Relaxed structures from a DFT study of these cases:
- an inhibitor layer of octylphosphonic acid (bound by OctPO3H2 → PC8H18O3* + ½ H2) on bare Mo(110)
- a full inhibitor layer of octylphosphonic acid (bound by OctPO3H2 → PC8H18O3* + ½ H2) on bare Mo(110)

They can include metastable forms and reference structures, such as a clean host or a free molecule. Learned potentials proposed many of the starting structures, and made any amorphous part.

A slab (Mo88), relaxed in r2SCAN+rVV10 with the first 44 atoms held:
88
Lattice="12.9631 0 0 -6.1003 11.8623 0 0 0 32.5" pbc="T T F"
Mo 6.482 0 6
Mo 9.15 0.539 6
Mo 11.819 1.078 6
Mo 1.525 1.618 6
Mo 4.194 2.157 6
Mo 6.863 2.696 6
Mo 9.532 3.235 6
Mo -0.762 3.774 6
Mo 1.906 4.314 6
Mo 4.575 4.853 6
Mo 7.244 5.392 6
Mo -3.05 5.931 6
Mo -0.381 6.47 6
Mo 2.288 7.01 6
Mo 4.957 7.549 6
Mo 7.625 8.088 6
Mo -2.669 8.627 6
Mo 0 9.166 6
Mo 2.669 9.706 6
Mo 5.338 10.245 6
Mo -4.957 10.784 6
Mo -2.288 11.323 6
Mo 0 0 8.223
Mo 2.669 0.539 8.223
Mo 5.338 1.078 8.223
Mo 8.007 1.618 8.223
Mo 10.676 2.157 8.223
Mo 0.381 2.696 8.223
Mo 3.05 3.235 8.223
Mo 5.719 3.774 8.223
Mo 8.388 4.314 8.223
Mo -1.906 4.853 8.223
Mo 0.763 5.392 8.223
Mo 3.431 5.931 8.223
Mo 6.1 6.47 8.223
Mo 8.769 7.01 8.223
Mo -1.525 7.549 8.223
Mo 1.144 8.088 8.223
Mo 3.813 8.627 8.223
Mo 6.482 9.166 8.223
Mo -3.813 9.706 8.223
Mo -1.144 10.245 8.223
Mo 1.525 10.784 8.223
Mo 4.194 11.323 8.223
Mo 6.482 0 10.463
Mo 9.151 0.54 10.463
Mo 11.819 1.078 10.463
Mo 1.525 1.618 10.462
Mo 4.194 2.156 10.463
Mo 6.863 2.696 10.464
Mo 9.532 3.235 10.462
Mo -0.763 3.775 10.463
Mo 1.906 4.314 10.463
Mo 4.575 4.852 10.462
Mo 7.244 5.392 10.463
Mo -3.051 5.931 10.463
Mo -0.382 6.471 10.463
Mo 2.289 7.01 10.463
Mo 4.957 7.548 10.463
Mo 7.625 8.088 10.463
Mo -2.669 8.627 10.463
Mo 0 9.166 10.463
Mo 2.669 9.706 10.463
Mo 5.338 10.244 10.463
Mo -4.957 10.784 10.463
Mo -2.288 11.323 10.463
Mo 0 0 12.596
Mo 2.668 0.539 12.596
Mo 5.338 1.077 12.595
Mo 8.007 1.618 12.596
Mo 10.676 2.157 12.597
Mo 0.381 2.696 12.596
Mo 3.05 3.235 12.596
Mo 5.718 3.774 12.595
Mo 8.388 4.314 12.596
Mo -1.906 4.853 12.596
Mo 0.763 5.393 12.595
Mo 3.432 5.931 12.597
Mo 6.1 6.47 12.596
Mo 8.768 7.01 12.597
Mo -1.525 7.55 12.595
Mo 1.145 8.088 12.597
Mo 3.812 8.626 12.597
Mo 6.482 9.167 12.595
Mo -3.812 9.707 12.597
Mo -1.144 10.244 12.596
Mo 1.526 10.782 12.595
Mo 4.195 11.323 12.597

A slab (C64H144Mo88O24P8), relaxed in r2SCAN+rVV10 with the first 44 atoms held:
328
Lattice="12.9631 0 0 -6.1003 11.8623 0 0 0 32.5" pbc="T T F"
Mo 6.482 0 6
Mo 9.15 0.539 6
Mo 11.819 1.078 6
Mo 1.525 1.618 6
Mo 4.194 2.157 6
Mo 6.863 2.696 6
Mo 9.532 3.235 6
Mo -0.762 3.774 6
Mo 1.906 4.314 6
Mo 4.575 4.853 6
Mo 7.244 5.392 6
Mo -3.05 5.931 6
Mo -0.381 6.47 6
Mo 2.288 7.01 6
Mo 4.957 7.549 6
Mo 7.625 8.088 6
Mo -2.669 8.627 6
Mo 0 9.166 6
Mo 2.669 9.706 6
Mo 5.338 10.245 6
Mo -4.957 10.784 6
Mo -2.288 11.323 6
Mo 0 0 8.223
Mo 2.669 0.539 8.223
Mo 5.338 1.078 8.223
Mo 8.007 1.618 8.223
Mo 10.676 2.157 8.223
Mo 0.381 2.696 8.223
Mo 3.05 3.235 8.223
Mo 5.719 3.774 8.223
Mo 8.388 4.314 8.223
Mo -1.906 4.853 8.223
Mo 0.763 5.392 8.223
Mo 3.431 5.931 8.223
Mo 6.1 6.47 8.223
Mo 8.769 7.01 8.223
Mo -1.525 7.549 8.223
Mo 1.144 8.088 8.223
Mo 3.813 8.627 8.223
Mo 6.482 9.166 8.223
Mo -3.813 9.706 8.223
Mo -1.144 10.245 8.223
Mo 1.525 10.784 8.223
Mo 4.194 11.323 8.223
Mo 11.814 1.087 10.447
Mo 7.62 8.095 10.437
Mo -2.672 8.622 10.43
Mo 0.004 9.163 10.447
Mo 2.668 9.703 10.434
Mo 5.345 10.238 10.45
Mo -2.284 11.337 10.437
Mo 0.388 11.853 10.424
Mo 9.16 0.541 10.463
Mo 1.534 1.624 10.483
Mo 4.179 2.154 10.49
Mo 6.858 2.703 10.457
Mo 9.529 3.244 10.458
Mo -0.757 3.772 10.462
Mo 1.903 4.321 10.498
Mo 4.565 4.843 10.493
Mo 7.242 5.382 10.454
Mo -3.045 5.924 10.453
Mo -0.389 6.467 10.45
Mo 2.288 6.995 10.468
Mo 4.958 7.546 10.478
Mo -4.961 10.8 10.457
Mo 5.334 1.036 12.522
Mo -3.83 9.733 12.481
Mo 8.062 1.565 12.581
Mo 10.633 2.201 12.63
Mo 8.325 4.252 12.606
Mo -1.919 4.915 12.648
Mo 0.695 5.426 12.633
Mo 6.092 6.435 12.561
Mo 8.822 7.005 12.59
Mo -1.594 7.616 12.57
Mo 1.152 8.106 12.603
Mo 3.802 8.621 12.569
Mo -1.072 10.253 12.577
Mo 1.47 10.798 12.576
Mo 4.22 11.282 12.599
Mo 6.855 11.836 12.571
Mo 2.688 0.541 12.734
Mo 0.328 2.662 12.657
Mo 2.996 3.266 12.67
Mo 5.798 3.728 12.66
Mo 3.49 5.915 12.747
Mo 6.533 9.162 12.731
O 6.312 7.759 14.42
O 7.764 0.032 14.492
O 5.547 2.213 14.459
O -1.443 8.898 14.454
O -3.542 10.836 14.474
O 3.031 1.885 14.574
O 3.158 4.804 14.644
O 3.808 7.622 14.598
O 6.919 10.604 14.579
O 8.799 6.761 14.708
O 0.106 2.42 14.84
O 10.516 2.412 14.812
O 0.715 5.425 14.788
O 4.102 11.285 14.819
O -2.087 5.218 14.88
O 0.986 8.314 14.858
H 9.225 3.505 15.091
O 8.603 4.284 15.164
H 5.388 5.403 15.23
H -2.115 11.505 15.239
P 4.367 1.758 15.326
H 8.479 8.235 15.345
P 9.508 5.6 15.4
P 5.129 7.497 15.357
P -4.742 10.457 15.372
P -0.4 8.453 15.489
H 1.937 9.282 15.466
P 2.722 11.374 15.472
H 11.249 0.094 15.584
P 11.784 2.178 15.631
P 1.951 5.001 15.572
H -0.578 6.316 15.588
H 1.161 3.039 15.716
O 4.532 0.257 15.791
O 5.343 6.052 15.974
O -4.545 9.023 15.961
O 2.362 9.984 16.073
O 11.771 0.727 16.197
O -0.822 7.097 16.153
O 1.67 3.664 16.334
H 5.443 9.551 16.417
H 1.561 0.62 16.55
H 2.581 7.068 16.556
H -0.104 10.524 16.605
H 9.143 1.535 16.662
H 4.506 3.69 16.673
H -0.821 4.168 16.817
C 5.132 8.57 16.795
C 8.78 0.542 16.936
C 4.369 2.628 16.889
C 2.183 6.132 16.947
C -0.447 9.535 16.913
C -4.748 11.453 16.866
H -3.478 7.243 16.98
C -1.175 3.179 17.111
C 9.348 6.167 17.115
H 4.085 8.688 17.09
H -1.512 9.632 17.149
H 7.713 0.649 17.159
H -5.781 11.458 17.213
H 3.353 2.526 17.276
H 8.28 6.032 17.326
H 1.155 6.347 17.258
H 10.74 3.292 17.405
H 6.393 2.342 17.617
H 7.029 8.051 17.697
H -2.783 11.097 17.713
C 5.366 2.151 17.946
H 0.642 2.343 17.936
H 4.02 5.494 17.884
H 1.352 8.798 17.859
H 4.461 11.642 17.892
H -1.72 5.68 18.016
C 5.979 8.128 17.99
C -3.832 11.013 18.007
H 5.267 1.068 18.085
C 2.967 5.607 18.145
C 0.321 9.029 18.135
H -4.02 9.959 18.239
C 3.421 11.849 18.151
C -0.357 2.62 18.275
C -2.766 5.762 18.31
H 5.664 7.13 18.312
H 2.599 4.612 18.416
H 2.973 10.896 18.446
H -0.129 8.095 18.489
H -0.826 1.703 18.644
H 9.889 4.788 18.705
H 6.183 10.097 18.849
H 0.713 11.008 18.892
H 2.308 1.037 19.047
H 9.836 1.945 18.987
H 0.194 4.563 19.004
H -2.609 7.795 18.98
H 5.308 3.934 19.149
H 3.187 7.533 19.087
C 5.845 9.1 19.16
C 9.479 0.961 19.319
C 5.102 2.864 19.271
C 0.327 10.051 19.266
C -4.068 11.858 19.256
C -0.238 3.635 19.402
C 2.837 6.527 19.35
C -2.879 6.819 19.408
H 4.783 9.214 19.42
H 0.959 0.012 19.487
H 4.031 2.792 19.503
H 8.438 1.108 19.626
H 1.775 6.64 19.611
H -0.706 10.243 19.58
H 9.039 6.906 19.729
H -1.241 3.898 19.754
H 11.341 0.342 20.205
H 6.967 2.389 20.236
H 7.69 8.611 20.151
H 2.187 9.44 20.161
H -2.227 11.351 20.239
H 1.631 3.013 20.273
H 4.668 5.929 20.301
H -0.959 6.401 20.28
C 6.622 8.663 20.396
C 10.301 0.51 20.515
C 5.895 2.327 20.453
C 1.147 9.607 20.47
C -3.298 11.363 20.472
H 5.67 1.261 20.591
C 0.589 3.16 20.585
C 3.606 6.024 20.561
C -1.995 6.541 20.615
H 6.322 7.643 20.672
H -3.577 10.322 20.681
H 3.269 5.009 20.811
H 0.781 8.633 20.82
H 0.23 2.175 20.909
H 3.835 11.399 20.865
H -2.293 5.59 21.074
H -1.701 8.586 21.228
H 10.64 2.481 21.31
H 6.752 10.599 21.324
H 1.476 11.576 21.284
H 0.903 5.111 21.44
H 2.9 1.378 21.516
H 3.799 7.934 21.524
H 5.876 4.139 21.608
C 6.427 9.586 21.592
C 1.114 10.598 21.625
C 2.585 0.347 21.719
C 10.266 1.51 21.662
C 5.609 3.084 21.744
C -2.034 7.638 21.671
C 0.533 4.128 21.759
C 3.468 6.92 21.781
H 5.356 9.667 21.82
H 1.512 0.401 21.945
H 4.529 3.074 21.942
H 0.071 10.757 21.928
H 9.222 1.677 21.955
H -0.516 4.283 22.039
H 2.406 7.014 22.047
H -3.072 7.799 21.987
H 2.976 10.03 22.548
H 12.116 0.931 22.596
H -0.142 7.151 22.577
H 8.244 9.059 22.616
H 7.422 2.505 22.744
H 2.372 3.563 22.726
H 5.311 6.332 22.717
H -1.698 11.619 22.699
C 7.173 9.135 22.841
C 1.923 10.152 22.836
C 11.064 1.069 22.878
C -1.181 7.316 22.891
C -2.768 11.685 22.936
C 6.346 2.532 22.956
C 1.309 3.666 22.982
C 4.25 6.424 22.987
H 6.046 1.489 23.124
H 6.849 8.123 23.117
H -3.09 10.658 23.15
H 10.712 0.082 23.203
H 3.922 5.41 23.247
H 1.586 9.158 23.154
H 0.973 2.661 23.268
H -1.515 6.364 23.324
H -0.86 9.34 23.54
H 8.258 0.25 23.685
H 11.334 3.028 23.717
H -5.656 11.078 23.736
H 3.463 1.709 23.949
H 1.494 5.609 23.878
H 4.44 8.342 23.93
C 10.977 2.044 24.044
H 6.394 4.383 24.041
C -1.217 8.395 23.965
C 6.979 10.073 24.024
C 1.829 11.118 24.009
C 3.156 0.683 24.18
C 6.111 3.341 24.225
C 1.166 4.605 24.172
C 4.121 7.329 24.204
H 5.909 10.162 24.243
H 9.924 2.179 24.316
H -2.259 8.572 24.258
H 0.776 11.229 24.29
H 2.09 0.739 24.434
H 5.038 3.356 24.447
H 0.104 4.702 24.427
H 3.063 7.415 24.479
H 0.649 7.854 24.927
H -0.141 1.451 25.015
H 3.695 10.573 24.971
H 5.009 0.118 25.146
H 5.984 6.749 25.146
H -4.171 9.535 25.077
H 7.953 2.835 25.25
H 3.011 4.057 25.168
C -0.395 8.039 25.195
C 2.636 10.68 25.222
C 11.766 1.588 25.263
C 7.722 9.631 25.275
C 3.942 0.17 25.377
C 6.876 2.807 25.428
C 1.946 4.146 25.396
C 4.925 6.841 25.4
H 11.391 0.631 25.635
H 6.604 1.771 25.641
H 7.363 8.661 25.625
H 2.291 9.714 25.597
H 1.601 3.167 25.736
H 4.582 5.857 25.728
H -0.774 7.132 25.672
H -2.48 11.027 25.661
H -0.411 8.841 25.936
H 2.56 11.404 26.036
H 11.707 2.312 26.078
H 7.599 10.347 26.09
H 3.822 0.819 26.247
H 1.841 4.847 26.226
H 4.843 7.525 26.247
H 6.673 3.396 26.326
